Relaxed structures: CdTe/Zn0.3125Cd0.6875Se0.125Te0.875 on CdTe(001)

Each layer is strained to the substrate's lattice, and an alloy is one quasirandom cell.

Bulk Zn0.3125Cd0.6875Se0.125Te0.875, strained in its (001) plane (11 Cd, 2 Se, 14 Te and 5 Zn atoms), relaxed in r2SCAN+rVV10:
32
Lattice="9.232 0 0 0 9.232 0 0 0 12.1399" pbc="T T T"
Cd 0.044 4.612 0.849
Cd 4.59 4.591 0.831
Zn 0.03 0.019 0.863
Cd 4.603 0.015 0.865
Te 7.022 0.094 2.323
Te 6.908 4.533 2.442
Te 2.227 9.223 2.395
Te 2.343 4.641 2.519
Zn 2.327 2.277 3.796
Zn 6.902 2.265 3.839
Zn 2.398 6.978 3.892
Cd 6.799 6.984 3.903
Te 4.591 2.178 5.237
Te 0.017 2.287 5.165
Te 0.105 6.938 5.229
Se 4.466 7.066 5.302
Cd 4.57 4.692 6.653
Zn 4.473 9.149 6.723
Cd 0.106 0.012 6.82
Cd 0.02 4.596 6.753
Te 6.788 9.199 8.128
Se 2.436 9.212 8.182
Te 2.317 4.621 8.345
Te 6.898 4.63 8.279
Cd 2.322 2.155 9.746
Cd 6.938 2.24 9.802
Cd 2.31 7.064 9.791
Cd 6.951 6.976 9.853
Te 0.035 2.185 11.44
Te 4.606 2.287 11.371
Te 4.612 6.936 11.415
Te 0.028 7.055 11.487

A superlattice of the two layers (39 Cd, 3 Se, 45 Te and 9 Zn atoms), relaxed in r2SCAN:
96
Lattice="9.232 0 0 0 9.232 0 0 0 37.817" pbc="T T T"
Cd 4.583 4.67 0.679
Cd 4.586 9.152 0.712
Cd 0.016 0.013 0.838
Cd 0.019 4.595 0.842
Te 2.349 4.61 2.43
Te 6.875 4.631 2.373
Te 2.34 9.23 2.436
Te 6.884 9.209 2.385
Cd 6.892 2.308 4.001
Cd 6.916 6.917 4.046
Cd 2.337 2.307 4.067
Cd 2.317 6.918 4.063
Te 9.214 2.304 5.647
Te 4.633 2.305 5.708
Te 4.621 6.921 5.704
Te 9.227 6.92 5.682
Cd 9.229 0.007 7.312
Cd 4.622 4.614 7.339
Cd 9.228 4.602 7.311
Cd 4.622 9.228 7.341
Te 2.304 0.003 8.966
Te 6.93 0.002 8.975
Te 2.303 4.611 8.961
Te 6.931 4.612 8.97
Cd 2.317 2.309 10.61
Cd 6.917 2.309 10.615
Cd 2.316 6.921 10.602
Cd 6.918 6.921 10.607
Te 0.002 2.312 12.239
Te 0.002 6.922 12.23
Te 4.616 2.323 12.27
Te 4.617 6.914 12.261
Cd 4.621 0.001 13.892
Cd 4.622 4.622 13.939
Cd 9.23 4.622 13.869
Cd 0 9.229 13.862
Te 6.942 0.005 15.519
Te 2.278 4.635 15.543
Te 2.295 9.226 15.509
Te 6.959 4.624 15.556
Cd 2.249 2.301 17.139
Cd 6.993 2.299 17.179
Cd 2.261 6.946 17.187
Cd 6.974 6.947 17.181
Te 4.605 2.326 18.695
Te 4.62 6.92 18.748
Te 0.024 2.236 18.895
Te -0.001 7.033 18.903
Cd 4.588 0.031 20.321
Zn 0.027 0.02 20.404
Cd 4.6 4.598 20.356
Cd 0.021 4.637 20.459
Te 6.994 0.102 21.839
Te 2.241 0.002 21.92
Te 6.879 4.542 22.023
Te 2.36 4.652 22.07
Zn 2.329 2.281 23.352
Zn 6.896 2.257 23.388
Zn 2.403 6.996 23.436
Cd 6.789 7.01 23.455
Te 0.013 2.285 24.718
Te 4.589 2.177 24.801
Te 0.104 6.947 24.778
Se 4.463 7.07 24.867
Cd 4.572 4.694 26.226
Cd 0.014 4.601 26.311
Zn 4.476 9.15 26.285
Cd 0.103 0.012 26.388
Se 2.438 9.214 27.75
Te 6.785 9.2 27.707
Te 2.312 4.621 27.917
Te 6.899 4.631 27.862
Cd 2.33 2.153 29.325
Cd 6.928 2.237 29.393
Cd 6.939 6.981 29.443
Cd 2.32 7.069 29.369
Te 0.039 2.163 31.02
Te 4.599 2.275 30.978
Te 4.606 6.943 31.024
Te 0.032 7.071 31.062
Cd 0.057 4.611 32.526
Zn 0.031 0.014 32.617
Cd 4.598 0.015 32.642
Cd 4.57 4.589 32.577
Te 7.032 0.077 34.097
Te 6.936 4.52 34.122
Te 2.218 9.214 34.185
Te 2.308 4.632 34.254
Zn 2.286 2.284 35.573
Zn 6.954 2.289 35.563
Cd 6.847 6.922 35.64
Zn 2.385 6.943 35.666
Te 4.621 2.277 36.929
Te 0.001 2.306 36.996
Se 4.499 6.929 37.004
Te 0.105 6.918 37.068
